Relaxed crystal structures

KCaCoH6 (F-43m), relaxed in r2SCAN:
{"group": "F-43m", "cell": {"a": 7.309}, "sites": [["K", "4a", 0, 0, 0], ["Ca", "4b", 0.5, 0.5, 0.5], ["Co", "4c", 0.25, 0.25, 0.25], ["H", "24g", 0.039, 0.25, 0.25]]}

CaNH (R3m), relaxed in r2SCAN:
{"group": "R3m", "cell": {"a": 3.771, "c": 8.218}, "sites": [["Ca", "3a", 0, 0, 0], ["N", "3a", 0, 0, 0.4844], ["H", "3a", 0, 0, 0.6091]]}

CsCaCoH6 (F-43m), relaxed in r2SCAN:
{"group": "F-43m", "cell": {"a": 7.829}, "sites": [["Cs", "4a", 0, 0, 0], ["Ca", "4b", 0.5, 0.5, 0.5], ["Co", "4c", 0.25, 0.25, 0.25], ["H", "24g", 0.0521, 0.25, 0.25]]}

RbCaIrH6 (F-43m), relaxed in PBEsol:
{"group": "F-43m", "cell": {"a": 7.665}, "sites": [["Rb", "4a", 0, 0, 0], ["Ca", "4b", 0.5, 0.5, 0.5], ["Ir", "4c", 0.25, 0.25, 0.25], ["H", "24g", 0.031, 0.25, 0.25]]}

Ca2IrH5 (I4mm), relaxed in r2SCAN:
{"group": "I4mm", "cell": {"a": 5.031, "c": 7.429}, "sites": [["Ca", "4b", 0, 0.5, 0.235], ["Ir", "2a", 0, 0, -0.0104], ["H", "2a", 0, 0, 0.2247], ["H", "8c", 0.2348, 0.2348, -0.0212]]}

CaMgOsH6 (F-43m), relaxed in r2SCAN:
{"group": "F-43m", "cell": {"a": 6.94}, "sites": [["Mg", "4a", 0, 0, 0], ["Ca", "4b", 0.5, 0.5, 0.5], ["Os", "4c", 0.25, 0.25, 0.25], ["H", "24g", 0.005, 0.25, 0.25]]}

BaCaOsH6 (F-43m), relaxed in PBE:
{"group": "F-43m", "cell": {"a": 7.725}, "sites": [["Ba", "4a", 0, 0, 0], ["Ca", "4b", 0.5, 0.5, 0.5], ["Os", "4c", 0.25, 0.25, 0.25], ["H", "24g", 0.0256, 0.25, 0.25]]}

CaMgFeH6 (F-43m), relaxed in PBE:
{"group": "F-43m", "cell": {"a": 6.725}, "sites": [["Mg", "4a", 0, 0, 0], ["Ca", "4b", 0.5, 0.5, 0.5], ["Fe", "4c", 0.25, 0.25, 0.25], ["H", "24g", 0.0147, 0.25, 0.25]]}

CaMgN2H2 (P3m1), relaxed in r2SCAN:
{"group": "P3m1", "cell": {"a": 3.749, "c": 5.329}, "sites": [["Ca", "1a", 0, 0, 0], ["N", "1b", "1/3", "2/3", 0.1705], ["H", "1b", "1/3", "2/3", -0.0204], ["Mg", "1b", "1/3", "2/3", 0.5362], ["N", "1c", "2/3", "1/3", 0.6588], ["H", "1c", "2/3", "1/3", 0.4637]]}

MgNH (P3m1), relaxed in r2SCAN:
{"group": "P3m1", "cell": {"a": 3.532, "c": 5.158}, "sites": [["Mg", "1a", 0, 0, 0], ["N", "1b", "1/3", "2/3", 0.1098], ["H", "1b", "1/3", "2/3", -0.0875], ["Mg", "1b", "1/3", "2/3", 0.503], ["N", "1c", "2/3", "1/3", 0.6156], ["H", "1c", "2/3", "1/3", 0.4137]]}

RbCaIrH6 (P63mc), relaxed in r2SCAN:
{"group": "P6_3mc", "cell": {"a": 5.145, "c": 10.915}, "sites": [["Rb", "2a", 0, 0, 0], ["Ca", "2b", "1/3", "2/3", 0.2463], ["Ir", "2b", "2/3", "1/3", 0.1918], ["H", "6c", 0.519, 0.481, 0.0984], ["H", "6c", 0.8215, 0.1785, 0.2787]]}

CaNH (R3m), relaxed in PBEsol:
{"group": "R3m", "cell": {"a": 3.75, "c": 8.107}, "sites": [["Ca", "3a", 0, 0, 0], ["N", "3a", 0, 0, 0.485], ["H", "3a", 0, 0, 0.6131]]}

CaNH (Pnma), relaxed in r2SCAN:
{"group": "Pnma", "cell": {"a": 7.094, "b": 3.8, "c": 5.072}, "sites": [["Ca", "4c", 0.0978, 0.25, 0.2482], ["N", "4c", 0.1217, 0.25, 0.7305], ["H", "4c", 0.24, 0.25, 0.846]]}

CaNH (Pnma), relaxed in r2SCAN:
{"group": "Pnma", "cell": {"a": 6.997, "b": 3.673, "c": 5.278}, "sites": [["Ca", "4c", 0.1468, 0.25, 0.3119], ["N", "4c", 0.1176, 0.25, 0.7649], ["H", "4c", 0.01, 0.25, 0.8971]]}
